Relaxed structures from a DFT study of a free-standing (001) film of 6 cation layers cut from polar orthorhombic (Pca21) ZrO2; polar axis c, with 3 H2O taken up on each face per 27 Å² cell, faces named by its polarization as cut

They can include metastable forms, forms that only their symmetry keeps from distorting, and reference structures, such as a clean host or a free molecule. Many lattices were held, and may come from another functional. Learned potentials proposed many of the starting structures, and made any amorphous part.

A film (12 H, 30 O and 12 Zr atoms), relaxed in r2SCAN+rVV10:
54
Lattice="5.0622 0 0 0 5.2732 0 0 0 34.8" pbc="T T F"
H 4.035 2.071 7.018
O 3.69 1.336 7.534
H 4.342 1.19 8.254
H 2.44 1.46 8.97
H 2.711 4.045 8.959
H 4.024 0.025 9.848
H 1.031 2.685 9.817
O 4.725 0.728 9.944
O 2.194 1.591 9.903
O 2.865 4.227 9.892
O 0.326 3.37 9.965
Zr 3.817 2.482 11.081
Zr 1.242 5.116 11.066
O 2.594 0.907 12.296
O 2.464 3.549 12.291
O 0.065 1.46 12.351
O 4.994 4.103 12.357
Zr 1.267 2.532 13.616
Zr 3.791 5.17 13.62
O 5.049 0.917 14.904
O 2.528 1.483 14.869
O 0.011 3.552 14.903
O 2.531 4.118 14.87
Zr 3.799 2.505 16.154
Zr 1.26 5.141 16.154
O 2.532 0.909 17.41
O 5.057 1.482 17.44
O 2.526 3.546 17.411
O 0.001 4.118 17.438
Zr 1.267 2.523 18.697
Zr 3.791 5.16 18.696
O 2.541 1.473 19.946
O 2.516 4.112 19.946
O 5.061 0.909 19.982
O 5.058 3.547 19.98
Zr 3.798 2.495 21.231
Zr 1.26 5.132 21.234
O 2.461 0.931 22.498
O 2.593 3.561 22.492
O 4.994 1.485 22.556
O 0.062 4.116 22.559
Zr 1.283 2.55 23.786
Zr 3.772 5.184 23.768
O 0.331 0.802 24.949
O 2.862 1.665 24.905
O 2.198 4.297 24.882
H 3.563 2.367 25.014
O 4.723 3.441 24.962
H 1.494 4.982 25.028
H 0.084 0.915 25.883
H 4.886 3.642 25.889
H 3.217 1.127 26.582
O 3.851 0.934 27.307
H 3.478 0.187 27.782

A film (12 H, 30 O and 12 Zr atoms), relaxed in r2SCAN+rVV10:
54
Lattice="5.0622 0 0 0 5.2732 0 0 0 35.3" pbc="T T F"
H 3.721 1.782 7.023
O 2.901 1.667 7.509
H 2.909 2.355 8.213
H 2.351 0.535 8.883
H 4.977 0.054 9.279
O 2.096 0.499 9.822
O 2.856 3.129 9.81
H 3.59 3.797 9.777
H 0.941 1.683 10.001
O 4.673 5.006 10.136
O 0.266 2.373 10.197
Zr 3.587 1.48 11.099
Zr 1.371 4.064 11.066
O 2.656 5.149 12.215
O 2.283 2.513 12.257
O 4.829 1.119 12.705
O 0.088 3.761 12.675
Zr 1.006 2.233 13.865
Zr 3.902 4.862 13.852
O 2.446 1.001 14.832
O 2.46 3.64 14.838
O 4.977 3.445 15.243
O 4.988 0.806 15.253
Zr 3.527 2.215 16.22
Zr 1.377 4.854 16.221
O 2.669 0.636 17.374
O 2.231 3.27 17.373
O 4.762 2.013 17.874
O 0.14 4.649 17.875
Zr 3.905 0.426 19.026
Zr 0.997 3.064 19.026
O 2.446 1.838 20.003
O 2.456 4.475 19.996
O 4.989 1.638 20.411
O 4.974 4.274 20.413
Zr 1.362 0.41 21.39
Zr 3.54 3.045 21.391
O 2.287 4.152 22.54
O 2.609 1.515 22.556
O 0.096 0.109 23.017
O 4.807 2.741 23.021
Zr 3.86 1.174 24.172
Zr 1.051 3.803 24.157
O 2.13 0.261 25.058
H 1.469 0.992 25.096
O 2.76 2.894 25.057
H 3.423 3.577 25.308
O 0.289 2.126 25.409
O 4.617 4.766 25.437
H 4.914 4.936 26.345
H 0.421 2.06 26.359
H 1.825 0.166 26.785
O 1.241 0.247 27.578
H 1.669 5.02 28.277
